Relaxed structures: F-43m AlSb(110) on P21/m Bi2In4S9(001)

3 cells of AlSb(110) on 2 of Bi2In4S9(001), with [1-1-2] along [010]; the film is strained by +4.2% and +4.0% in the plane and −2.2% along its normal. The learned potential PET-MAD placed the film on the substrate, for up to three pairs of terminations. DFT then relaxed up to 6 Å on each side of the interface, with the rest of the substrate held and the rest of the film rigid, and the same atoms of each slab alone.

The strained slab of F-43m AlSb(110) alone (33 Al and 33 Sb atoms), relaxed in r2SCAN+rVV10:
66
Lattice="7.8496 0 0 0 11.127 0 0 0 35.84" pbc="T T F"
Sb 1.544 0.644 7.116
Sb 6.778 4.354 7.116
Sb 4.165 8.064 7.117
Al 7.075 1.787 7.861
Al 4.459 5.497 7.862
Al 1.845 9.203 7.86
Al 2.76 1.514 9.339
Al 0.144 5.222 9.338
Al 5.38 8.933 9.34
Sb 5.326 0.548 9.415
Sb 2.709 4.256 9.414
Sb 0.095 7.964 9.414
Sb 1.447 0.59 11.527
Al 6.712 1.544 11.531
Sb 6.68 4.3 11.526
Al 4.096 5.252 11.531
Sb 4.065 8.008 11.526
Al 1.48 8.96 11.531
Sb 5.353 0.588 13.659
Al 2.777 1.544 13.659
Sb 2.736 4.297 13.659
Al 0.16 5.253 13.659
Sb 0.12 8.006 13.659
Al 5.393 8.962 13.659
Sb 1.428 0.588 15.79
Al 6.701 1.544 15.79
Sb 6.661 4.297 15.79
Al 4.085 5.253 15.79
Sb 4.045 8.006 15.79
Al 1.468 8.962 15.79
Sb 5.353 0.588 17.921
Al 2.777 1.544 17.921
Sb 2.736 4.297 17.921
Al 0.16 5.253 17.921
Sb 0.12 8.006 17.921
Al 5.393 8.962 17.921
Sb 1.428 0.588 20.052
Al 6.701 1.544 20.051
Sb 6.661 4.297 20.052
Al 4.085 5.253 20.051
Sb 4.045 8.006 20.052
Al 1.468 8.962 20.051
Sb 5.353 0.588 22.182
Al 2.777 1.544 22.182
Sb 2.736 4.297 22.182
Al 0.16 5.253 22.182
Sb 0.12 8.006 22.182
Al 5.393 8.962 22.182
Sb 1.44 0.594 24.313
Al 6.707 1.548 24.312
Sb 6.673 4.303 24.313
Al 4.09 5.257 24.312
Sb 4.056 8.012 24.313
Al 1.473 8.966 24.312
Sb 5.309 0.561 26.426
Sb 2.693 4.27 26.426
Sb 0.076 7.979 26.426
Al 2.745 1.526 26.499
Al 0.129 5.235 26.499
Al 5.362 8.944 26.499
Al 7.055 1.812 27.977
Al 4.438 5.521 27.977
Al 1.822 9.23 27.977
Sb 1.523 0.67 28.724
Sb 6.756 4.379 28.724
Sb 4.14 8.088 28.724

The interface (33 Al, 16 Bi, 32 In, 72 S and 33 Sb atoms), relaxed in r2SCAN+rVV10:
186
Lattice="7.8496 0 0 0 11.127 0 0 0 69.12" pbc="T T F"
S 2.253 0.038 7.209
S 6.178 0.038 7.209
S 3.44 3.932 7.631
S 7.365 3.932 7.631
In 1.527 2.415 7.655
In 5.452 2.415 7.655
In 0.333 10.594 8.858
In 4.257 10.594 8.858
S 0.827 8.088 8.967
S 4.752 8.088 8.967
S 0.979 1.736 10
S 4.903 1.736 10
In 3.086 3.481 10.477
In 7.011 3.481 10.477
Bi 2.799 7.756 10.811
Bi 6.724 7.756 10.811
S 2.897 10.298 11.043
S 6.821 10.298 11.043
S 1.104 5.033 11.167
S 5.029 5.033 11.167
S 2.944 2.372 12.784
S 6.868 2.372 12.784
S 0.981 8.262 13.126
S 4.906 8.262 13.126
Bi 0.981 10.908 13.301
Bi 4.906 10.908 13.301
In 0.981 3.938 13.607
In 4.906 3.938 13.607
S 2.944 5.41 14.631
S 6.868 5.41 14.631
In 2.944 7.962 15.019
In 6.868 7.962 15.019
S 2.944 10.596 15.102
S 6.868 10.596 15.102
S 0.981 2.639 15.956
S 4.906 2.639 15.956
S 0.981 7.976 16.625
S 4.906 7.976 16.625
In 2.944 3.929 16.744
In 6.868 3.929 16.744
Bi 0.981 10.96 18.498
Bi 4.906 10.96 18.498
S 2.944 1.674 18.844
S 6.868 1.674 18.844
S 2.944 5.205 18.829
S 6.868 5.205 18.829
In 0.981 6.854 18.871
In 4.906 6.854 18.871
S 2.944 8.853 19.221
S 6.868 8.853 19.221
S 0.981 10.969 21.087
S 4.906 10.969 21.087
In 2.944 1.841 21.437
In 6.868 1.841 21.437
S 0.981 3.49 21.479
S 4.906 3.49 21.479
S 0.981 7.021 21.464
S 4.906 7.021 21.464
Bi 2.944 8.863 21.809
Bi 6.868 8.863 21.809
In 0.981 4.766 23.563
In 4.906 4.766 23.563
S 2.944 0.719 23.682
S 6.868 0.719 23.682
S 2.944 6.057 24.352
S 6.868 6.057 24.352
S 0.981 9.226 25.205
S 4.906 9.226 25.205
In 0.981 0.733 25.289
In 4.906 0.733 25.289
S 0.981 3.285 25.677
S 4.906 3.285 25.677
In 2.944 4.758 26.701
In 6.868 4.758 26.701
Bi 2.944 8.914 27.006
Bi 6.868 8.914 27.006
S 2.944 0.433 27.182
S 6.868 0.433 27.182
S 0.981 6.323 27.524
S 4.906 6.323 27.524
S 2.944 3.588 28.982
S 6.868 3.588 28.982
S 0.981 9.478 29.324
S 4.906 9.478 29.324
Bi 0.981 0.997 29.5
Bi 4.906 0.997 29.5
In 0.981 5.153 29.805
In 4.906 5.153 29.805
S 2.944 6.626 30.829
S 6.868 6.626 30.829
In 2.944 9.178 31.217
In 6.868 9.178 31.217
S 2.944 0.685 31.301
S 6.868 0.685 31.301
S 0.981 3.854 32.154
S 4.906 3.854 32.154
S 0.981 9.192 32.824
S 4.906 9.192 32.824
In 2.944 5.145 32.943
In 6.868 5.145 32.943
Bi 0.949 1.314 34.683
Bi 4.963 1.111 34.849
In 4.928 8.063 34.991
S 2.995 6.391 35.06
S 6.872 6.417 35.059
In 1.039 8.076 35.051
S 6.874 2.946 35.187
S 2.93 3.004 35.21
S 6.755 10.037 35.242
S 3.104 9.94 35.494
S 0.992 1.011 37.278
S 4.841 1.08 37.474
S 0.934 8.174 37.587
In 3.034 2.95 37.825
Bi 6.938 10.036 37.849
Bi 2.806 10.104 38.036
S 4.84 8.269 38.227
S 5.148 4.521 38.396
S 1.191 4.587 38.532
In 6.992 2.705 38.726
Al 5.211 8.175 40.489
Sb 2.451 1.803 40.633
Al 2.086 4.454 40.61
Sb 4.678 5.459 40.656
Al 7.704 1.059 40.81
Sb 7.571 9.475 40.819
Sb 3.667 9.194 42.541
Al 3.722 0.814 42.713
Al 6.202 4.548 42.726
Sb 0.87 5.587 42.683
Al 1.09 8.32 42.739
Sb 6.222 1.869 42.842
Sb 2.32 1.81 44.799
Al 2.286 4.574 44.773
Sb 4.855 5.57 44.805
Al 4.947 8.311 44.764
Sb 7.545 9.239 44.835
Al 7.612 0.85 44.869
Al 3.642 0.869 46.938
Sb 6.218 1.826 46.939
Al 6.258 4.578 46.938
Sb 0.985 5.535 46.939
Al 1.025 8.287 46.938
Sb 3.601 9.243 46.939
Al 7.566 0.869 49.069
Sb 2.293 1.826 49.069
Al 2.333 4.578 49.069
Sb 4.91 5.535 49.069
Al 4.95 8.287 49.069
Sb 7.526 9.243 49.069
Al 3.642 0.869 51.2
Sb 6.218 1.826 51.2
Al 6.258 4.578 51.2
Sb 0.985 5.535 51.2
Al 1.025 8.287 51.2
Sb 3.601 9.243 51.2
Al 7.566 0.869 53.33
Sb 2.293 1.826 53.331
Al 2.333 4.578 53.33
Sb 4.91 5.535 53.331
Al 4.95 8.287 53.33
Sb 7.526 9.243 53.331
Al 3.642 0.869 55.461
Sb 6.218 1.826 55.461
Al 6.258 4.578 55.461
Sb 0.985 5.535 55.461
Al 1.025 8.287 55.461
Sb 3.601 9.243 55.461
Al 7.572 0.865 57.591
Sb 2.305 1.819 57.592
Al 2.338 4.574 57.591
Sb 4.921 5.528 57.592
Al 4.955 8.283 57.591
Sb 7.538 9.237 57.592
Sb 6.174 1.853 59.705
Sb 0.941 5.561 59.705
Sb 3.558 9.271 59.705
Al 3.61 0.887 59.778
Al 6.227 4.596 59.778
Al 0.994 8.305 59.778
Al 0.07 0.601 61.256
Al 2.687 4.31 61.256
Al 5.303 8.019 61.256
Sb 2.388 1.743 62.003
Sb 5.005 5.452 62.003
Sb 7.621 9.161 62.003

The interface (33 Al, 16 Bi, 32 In, 72 S and 33 Sb atoms), relaxed in r2SCAN+rVV10:
186
Lattice="7.8496 0 0 0 11.127 0 0 0 76.8" pbc="T T F"
Bi 0.971 10.991 8.485
Bi 4.895 10.991 8.485
S 2.934 1.51 8.846
S 6.859 1.51 8.846
S 0.973 10.216 10.849
S 4.897 10.216 10.849
In 2.935 0.742 11.751
In 6.86 0.742 11.751
S 0.974 2.454 11.772
S 4.899 2.454 11.772
In 0.979 3.542 13.942
In 4.904 3.542 13.942
S 2.941 10.638 13.909
S 6.866 10.638 13.909
S 2.941 4.879 14.607
S 6.866 4.879 14.607
S 0.98 8.017 15.524
S 4.905 8.017 15.524
In 0.979 10.613 15.537
In 4.904 10.613 15.537
S 0.981 2.07 15.97
S 4.906 2.07 15.97
In 2.944 3.542 16.994
In 6.868 3.542 16.994
Bi 2.944 7.698 17.3
Bi 6.868 7.698 17.3
S 2.944 10.344 17.475
S 6.868 10.344 17.475
S 0.981 5.108 17.817
S 4.906 5.108 17.817
S 2.944 2.372 19.276
S 6.868 2.372 19.276
S 0.981 8.262 19.618
S 4.906 8.262 19.618
Bi 0.981 10.908 19.793
Bi 4.906 10.908 19.793
In 0.981 3.938 20.099
In 4.906 3.938 20.099
S 2.944 5.41 21.123
S 6.868 5.41 21.123
In 2.944 7.962 21.511
In 6.868 7.962 21.511
S 2.944 10.596 21.594
S 6.868 10.596 21.594
S 0.981 2.639 22.447
S 4.906 2.639 22.447
S 0.981 7.976 23.117
S 4.906 7.976 23.117
In 2.944 3.929 23.236
In 6.868 3.929 23.236
Bi 0.981 10.96 24.99
Bi 4.906 10.96 24.99
S 2.944 1.674 25.336
S 6.868 1.674 25.336
S 2.944 5.205 25.321
S 6.868 5.205 25.321
In 0.981 6.854 25.363
In 4.906 6.854 25.363
S 2.944 8.853 25.713
S 6.868 8.853 25.713
S 0.981 10.969 27.579
S 4.906 10.969 27.579
In 2.944 1.841 27.928
In 6.868 1.841 27.928
S 0.981 3.49 27.971
S 4.906 3.49 27.971
S 0.981 7.021 27.956
S 4.906 7.021 27.956
Bi 2.944 8.863 28.301
Bi 6.868 8.863 28.301
In 0.981 4.766 30.055
In 4.906 4.766 30.055
S 2.944 0.719 30.174
S 6.868 0.719 30.174
S 2.944 6.057 30.844
S 6.868 6.057 30.844
S 0.981 9.226 31.697
S 4.906 9.226 31.697
In 0.981 0.733 31.781
In 4.906 0.733 31.781
S 0.981 3.285 32.169
S 4.906 3.285 32.169
In 2.944 4.758 33.193
In 6.868 4.758 33.193
Bi 2.944 8.914 33.498
Bi 6.868 8.914 33.498
S 2.944 0.433 33.673
S 6.868 0.433 33.673
S 0.981 6.323 34.016
S 4.906 6.323 34.016
S 2.944 3.588 35.474
S 6.868 3.588 35.474
S 0.981 9.478 35.816
S 4.906 9.478 35.816
Bi 0.981 0.997 35.991
Bi 4.906 0.997 35.991
In 0.981 5.153 36.297
In 4.906 5.153 36.297
S 2.945 6.69 37.298
S 6.865 6.674 37.28
In 6.863 9.241 37.735
S 2.943 0.701 37.768
S 6.868 0.708 37.762
In 2.937 9.248 37.774
S 0.998 3.835 38.661
S 4.885 3.83 38.658
In 2.944 5.202 39.322
In 6.864 5.153 39.284
S 0.951 9.269 39.407
S 4.922 9.291 39.416
S 2.952 6.244 41.527
S 6.864 6.21 41.456
In 0.987 7.964 41.484
In 4.921 7.964 41.473
S 2.945 9.533 42.471
S 6.876 9.171 42.881
S 0.494 5.896 44.83
S 4.235 6.808 44.851
Bi 2.594 8.94 44.893
Bi 6.805 7.935 45.115
Sb 1.62 2.979 46.668
Sb 6.726 10.685 46.843
Al 1.278 5.625 46.901
Al 4.189 9.754 47.09
Sb 3.747 6.958 47.31
Al 7.135 2.099 47.459
Al 2.661 2.236 48.99
Sb 5.275 3.16 49.03
Sb 0.05 6.888 48.973
Al 0.075 9.667 48.999
Al 5.421 5.855 49.102
Sb 2.643 10.649 49.078
Al 1.378 5.928 51.127
Sb 3.963 6.889 51.135
Al 6.65 2.201 51.164
Sb 1.374 3.186 51.154
Al 4.019 9.643 51.151
Sb 6.601 10.575 51.157
Al 2.703 2.207 53.276
Sb 5.279 3.163 53.276
Al 5.32 5.916 53.276
Sb 0.046 6.872 53.276
Al 0.087 9.625 53.276
Sb 2.663 10.581 53.276
Al 6.628 2.207 55.407
Sb 1.355 3.163 55.407
Al 1.395 5.916 55.407
Sb 3.971 6.872 55.407
Al 4.011 9.625 55.407
Sb 6.588 10.581 55.407
Al 2.703 2.207 57.537
Sb 5.279 3.163 57.538
Al 5.32 5.916 57.537
Sb 0.046 6.872 57.538
Al 0.087 9.625 57.537
Sb 2.663 10.581 57.538
Al 6.628 2.207 59.668
Sb 1.355 3.163 59.668
Al 1.395 5.916 59.668
Sb 3.971 6.872 59.668
Al 4.011 9.625 59.668
Sb 6.588 10.581 59.668
Al 2.703 2.207 61.799
Sb 5.279 3.163 61.799
Al 5.32 5.916 61.799
Sb 0.046 6.872 61.799
Al 0.087 9.625 61.799
Sb 2.663 10.581 61.799
Al 6.633 2.202 63.929
Sb 1.366 3.156 63.929
Al 1.4 5.911 63.929
Sb 3.983 6.865 63.929
Al 4.016 9.62 63.929
Sb 6.599 10.574 63.929
Sb 5.236 3.19 66.043
Sb 0.003 6.899 66.043
Sb 2.619 10.608 66.043
Al 2.672 2.224 66.116
Al 5.288 5.933 66.116
Al 0.055 9.642 66.116
Al 6.981 1.938 67.594
Al 1.748 5.647 67.594
Al 4.365 9.356 67.594
Sb 1.45 3.081 68.341
Sb 4.066 6.79 68.341
Sb 6.683 10.499 68.341
